Relaxed structures from a DFT study of Si(CH3)(CHCH2) adsorbed on Cu(111)

They can include metastable forms and reference structures, such as a clean host or a free molecule. Learned potentials proposed many of the starting structures, and made any amorphous part.

A slab (C3Cu64H6Si), relaxed in rev-vdW-DF2 with the first 32 atoms held:
74
Lattice="10.2041 0 0 -5.102 8.837 0 0 0 25" pbc="T T F"
Cu 1.276 0.736 6
Cu 3.826 0.736 6
Cu 6.378 0.736 6
Cu 8.929 0.736 6
Cu 0 2.946 6
Cu 2.551 2.946 6
Cu 5.102 2.946 6
Cu 7.653 2.946 6
Cu -1.276 5.155 6
Cu 1.275 5.155 6
Cu 3.826 5.155 6
Cu 6.378 5.155 6
Cu -2.551 7.364 6
Cu 0 7.364 6
Cu 2.551 7.364 6
Cu 5.102 7.364 6
Cu 0 0 8.083
Cu 2.551 0 8.083
Cu 5.102 0 8.083
Cu 7.653 0 8.083
Cu -1.276 2.209 8.083
Cu 1.275 2.209 8.083
Cu 3.826 2.209 8.083
Cu 6.378 2.209 8.083
Cu -2.551 4.418 8.083
Cu 0 4.418 8.083
Cu 2.551 4.418 8.083
Cu 5.102 4.418 8.083
Cu -3.827 6.628 8.083
Cu -1.276 6.628 8.083
Cu 1.276 6.628 8.083
Cu 3.826 6.628 8.083
Cu -0.027 1.49 10.146
Cu 2.523 1.488 10.142
Cu 5.069 1.494 10.149
Cu 1.235 3.703 10.144
Cu -2.584 5.911 10.146
Cu -0.037 5.909 10.125
Cu -3.853 8.117 10.142
Cu 1.24 8.118 10.122
Cu 3.796 8.123 10.138
Cu 7.622 1.489 10.153
Cu -1.305 3.701 10.154
Cu 3.788 3.729 10.185
Cu 6.342 3.702 10.15
Cu 2.522 5.898 10.188
Cu 5.039 5.902 10.192
Cu -1.29 8.108 10.164
Cu 3.793 0.749 12.21
Cu 1.242 0.757 12.216
Cu 6.334 0.776 12.219
Cu 8.897 0.783 12.216
Cu -0.062 2.942 12.22
Cu 2.49 2.944 12.177
Cu 5.067 2.962 12.2
Cu 7.606 2.967 12.22
Cu 1.128 5.11 12.209
Cu -1.348 5.168 12.222
Cu 6.354 5.183 12.199
Cu -2.579 7.389 12.215
Cu -0.005 7.372 12.246
Cu 5.081 7.417 12.191
Cu 2.525 7.48 12.175
Cu 3.795 5.185 12.415
Si 1.605 6.407 14.038
H 3.02 3.639 14.48
C 3.319 5.777 14.548
C 3.738 4.461 14.556
H 4.743 4.187 14.893
H 4.047 6.53 14.88
H -0.176 7.611 15.321
C 0.776 7.125 15.574
H 1.443 7.869 16.04
H 0.589 6.322 16.304

A slab (C3Cu64H6Si), relaxed in rev-vdW-DF2 with the first 32 atoms held:
74
Lattice="10.2041 0 0 -5.102 8.837 0 0 0 25" pbc="T T F"
Cu 1.276 0.736 6
Cu 3.826 0.736 6
Cu 6.378 0.736 6
Cu 8.929 0.736 6
Cu 0 2.946 6
Cu 2.551 2.946 6
Cu 5.102 2.946 6
Cu 7.653 2.946 6
Cu -1.276 5.155 6
Cu 1.275 5.155 6
Cu 3.826 5.155 6
Cu 6.378 5.155 6
Cu -2.551 7.364 6
Cu 0 7.364 6
Cu 2.551 7.364 6
Cu 5.102 7.364 6
Cu 0 0 8.083
Cu 2.551 0 8.083
Cu 5.102 0 8.083
Cu 7.653 0 8.083
Cu -1.276 2.209 8.083
Cu 1.275 2.209 8.083
Cu 3.826 2.209 8.083
Cu 6.378 2.209 8.083
Cu -2.551 4.418 8.083
Cu 0 4.418 8.083
Cu 2.551 4.418 8.083
Cu 5.102 4.418 8.083
Cu -3.827 6.628 8.083
Cu -1.276 6.628 8.083
Cu 1.276 6.628 8.083
Cu 3.826 6.628 8.083
Cu 5.061 1.487 10.138
Cu 7.612 1.489 10.15
Cu 1.244 3.703 10.148
Cu 6.344 3.707 10.144
Cu -2.58 5.911 10.125
Cu -0.034 5.912 10.147
Cu -3.853 8.121 10.128
Cu 1.233 8.117 10.141
Cu 3.792 8.115 10.134
Cu -0.034 1.486 10.153
Cu 2.519 1.496 10.15
Cu -1.314 3.701 10.153
Cu 3.795 3.726 10.186
Cu 2.546 5.9 10.194
Cu 5.062 5.897 10.187
Cu -1.33 8.109 10.165
Cu 3.775 0.748 12.211
Cu 1.234 0.778 12.22
Cu 6.323 0.754 12.219
Cu 8.872 0.779 12.214
Cu 5.071 2.937 12.178
Cu 7.623 2.946 12.221
Cu -0.038 2.967 12.217
Cu 2.497 2.962 12.2
Cu 6.431 5.112 12.21
Cu -1.291 5.171 12.224
Cu 1.213 5.181 12.201
Cu -2.628 7.376 12.245
Cu -0.061 7.389 12.214
Cu 2.486 7.414 12.193
Cu 5.044 7.475 12.179
Cu 3.773 5.177 12.418
Si 5.942 6.399 14.045
H 4.578 3.612 14.48
C 3.846 4.422 14.563
C 4.242 5.743 14.563
H 2.844 4.127 14.891
H 3.5 6.484 14.891
H -2.482 7.613 15.32
C -3.426 7.114 15.578
H -4.098 7.842 16.058
H -3.221 6.306 16.297

A slab (C3Cu64H6Si), relaxed in rev-vdW-DF2 with the first 32 atoms held:
74
Lattice="10.2041 0 0 -5.102 8.837 0 0 0 25" pbc="T T F"
Cu 1.276 0.736 6
Cu 3.826 0.736 6
Cu 6.378 0.736 6
Cu 8.929 0.736 6
Cu 0 2.946 6
Cu 2.551 2.946 6
Cu 5.102 2.946 6
Cu 7.653 2.946 6
Cu -1.276 5.155 6
Cu 1.275 5.155 6
Cu 3.826 5.155 6
Cu 6.378 5.155 6
Cu -2.551 7.364 6
Cu 0 7.364 6
Cu 2.551 7.364 6
Cu 5.102 7.364 6
Cu 0 0 8.083
Cu 2.551 0 8.083
Cu 5.102 0 8.083
Cu 7.653 0 8.083
Cu -1.276 2.209 8.083
Cu 1.275 2.209 8.083
Cu 3.826 2.209 8.083
Cu 6.378 2.209 8.083
Cu -2.551 4.418 8.083
Cu 0 4.418 8.083
Cu 2.551 4.418 8.083
Cu 5.102 4.418 8.083
Cu -3.827 6.628 8.083
Cu -1.276 6.628 8.083
Cu 1.276 6.628 8.083
Cu 3.826 6.628 8.083
Cu -0.034 1.494 10.144
Cu 7.618 1.499 10.144
Cu 1.244 3.699 10.145
Cu 6.343 3.701 10.144
Cu 2.517 5.913 10.145
Cu 5.071 5.914 10.143
Cu -3.862 8.121 10.132
Cu -1.314 8.112 10.121
Cu 1.25 8.127 10.127
Cu 3.794 8.126 10.147
Cu 2.526 1.475 10.165
Cu 5.061 1.479 10.164
Cu -1.312 3.732 10.184
Cu 3.795 3.701 10.151
Cu -2.566 5.914 10.199
Cu -0.055 5.904 10.188
Cu 1.207 0.779 12.228
Cu 6.353 0.771 12.224
Cu 8.881 0.766 12.212
Cu -0.026 2.958 12.195
Cu 2.519 2.954 12.217
Cu 5.05 2.958 12.211
Cu 7.601 2.963 12.196
Cu 1.265 5.165 12.192
Cu 3.785 5.17 12.221
Cu 6.302 5.17 12.184
Cu -2.69 7.443 12.216
Cu 0.025 7.426 12.171
Cu 2.525 7.388 12.209
Cu 5.035 7.388 12.216
Cu 3.789 0.733 12.255
Cu -1.308 5.166 12.42
Si -1.342 7.651 14.052
H 7.177 5.047 14.491
C -1.955 4.837 14.572
C -1.027 5.857 14.568
H -1.69 3.827 14.9
H -0.009 5.603 14.893
H 3.903 0.969 15.319
C -1.144 8.74 15.579
H -0.171 8.537 16.055
H -1.938 8.505 16.305

A slab (C3Cu64H6Si), relaxed in rev-vdW-DF2 with the first 32 atoms held:
74
Lattice="10.2041 0 0 -5.102 8.837 0 0 0 25" pbc="T T F"
Cu 1.276 0.736 6
Cu 3.826 0.736 6
Cu 6.378 0.736 6
Cu 8.929 0.736 6
Cu 0 2.946 6
Cu 2.551 2.946 6
Cu 5.102 2.946 6
Cu 7.653 2.946 6
Cu -1.276 5.155 6
Cu 1.275 5.155 6
Cu 3.826 5.155 6
Cu 6.378 5.155 6
Cu -2.551 7.364 6
Cu 0 7.364 6
Cu 2.551 7.364 6
Cu 5.102 7.364 6
Cu 0 0 8.083
Cu 2.551 0 8.083
Cu 5.102 0 8.083
Cu 7.653 0 8.083
Cu -1.276 2.209 8.083
Cu 1.275 2.209 8.083
Cu 3.826 2.209 8.083
Cu 6.378 2.209 8.083
Cu -2.551 4.418 8.083
Cu 0 4.418 8.083
Cu 2.551 4.418 8.083
Cu 5.102 4.418 8.083
Cu -3.827 6.628 8.083
Cu -1.276 6.628 8.083
Cu 1.276 6.628 8.083
Cu 3.826 6.628 8.083
Cu 2.52 1.49 10.145
Cu 7.619 1.492 10.144
Cu 3.792 3.704 10.145
Cu 6.347 3.705 10.143
Cu -2.586 5.911 10.134
Cu -0.038 5.903 10.121
Cu 2.526 5.917 10.127
Cu 5.069 5.916 10.147
Cu -3.86 8.122 10.144
Cu 3.792 8.127 10.144
Cu -0.036 1.522 10.184
Cu 5.071 1.492 10.151
Cu -1.29 3.705 10.2
Cu 1.22 3.694 10.186
Cu -1.301 8.103 10.164
Cu 1.234 8.106 10.164
Cu 1.25 0.748 12.195
Cu 3.795 0.745 12.217
Cu 6.325 0.748 12.211
Cu 8.877 0.753 12.196
Cu 2.54 2.955 12.193
Cu 5.06 2.961 12.221
Cu 7.578 2.961 12.184
Cu -1.412 5.235 12.219
Cu 1.301 5.214 12.169
Cu 3.801 5.179 12.209
Cu 6.312 5.179 12.216
Cu -2.619 7.407 12.228
Cu 2.526 7.399 12.222
Cu 5.055 7.393 12.212
Cu -0.038 7.362 12.254
Cu -0.033 2.955 12.421
Si -0.057 5.418 14.054
H 8.429 2.833 14.481
C -0.706 2.611 14.568
C 0.232 3.622 14.574
H -0.455 1.597 14.894
H 1.245 3.356 14.906
H 0.144 7.575 15.309
C 0.177 6.51 15.575
H 1.149 6.287 16.043
H -0.617 6.297 16.308

A slab (C3Cu64H6Si), relaxed in rev-vdW-DF2 with the first 32 atoms held:
74
Lattice="10.2041 0 0 -5.102 8.837 0 0 0 25" pbc="T T F"
Cu 1.276 0.736 6
Cu 3.826 0.736 6
Cu 6.378 0.736 6
Cu 8.929 0.736 6
Cu 0 2.946 6
Cu 2.551 2.946 6
Cu 5.102 2.946 6
Cu 7.653 2.946 6
Cu -1.276 5.155 6
Cu 1.275 5.155 6
Cu 3.826 5.155 6
Cu 6.378 5.155 6
Cu -2.551 7.364 6
Cu 0 7.364 6
Cu 2.551 7.364 6
Cu 5.102 7.364 6
Cu 0 0 8.083
Cu 2.551 0 8.083
Cu 5.102 0 8.083
Cu 7.653 0 8.083
Cu -1.276 2.209 8.083
Cu 1.275 2.209 8.083
Cu 3.826 2.209 8.083
Cu 6.378 2.209 8.083
Cu -2.551 4.418 8.083
Cu 0 4.418 8.083
Cu 2.551 4.418 8.083
Cu 5.102 4.418 8.083
Cu -3.827 6.628 8.083
Cu -1.276 6.628 8.083
Cu 1.276 6.628 8.083
Cu 3.826 6.628 8.083
Cu 5.072 1.49 10.149
Cu 3.79 8.122 10.126
Cu -0.038 1.492 10.156
Cu 2.515 1.493 10.151
Cu 7.633 1.485 10.153
Cu -1.304 3.7 10.156
Cu 1.243 3.701 10.153
Cu 3.791 3.703 10.152
Cu 6.345 3.699 10.15
Cu -2.582 5.909 10.152
Cu -0.03 5.907 10.156
Cu 2.515 5.914 10.156
Cu 5.062 5.917 10.158
Cu -3.869 8.123 10.158
Cu -1.306 8.12 10.15
Cu 1.255 8.113 10.154
Cu 1.244 0.769 12.218
Cu 3.786 0.759 12.21
Cu 6.33 0.764 12.195
Cu -0.037 2.977 12.225
Cu 2.511 2.969 12.221
Cu 5.062 2.969 12.211
Cu 7.615 2.974 12.213
Cu -1.318 5.179 12.221
Cu 1.23 5.171 12.224
Cu 3.783 5.165 12.219
Cu 6.338 5.177 12.207
Cu -2.59 7.388 12.207
Cu -0.043 7.382 12.212
Cu 5.054 7.391 12.217
Cu 8.912 0.781 12.258
Cu 2.506 7.354 12.257
Si 3.4 8.347 14.176
H 6.332 0.726 14.798
H 5.54 7.148 14.786
C 7.189 0.241 15.288
C 4.707 7.611 15.333
H 4.246 6.84 15.973
H 5.119 8.402 15.98
C 7.218 0.214 16.631
H 6.42 0.657 17.233
H 2.933 8.586 17.188
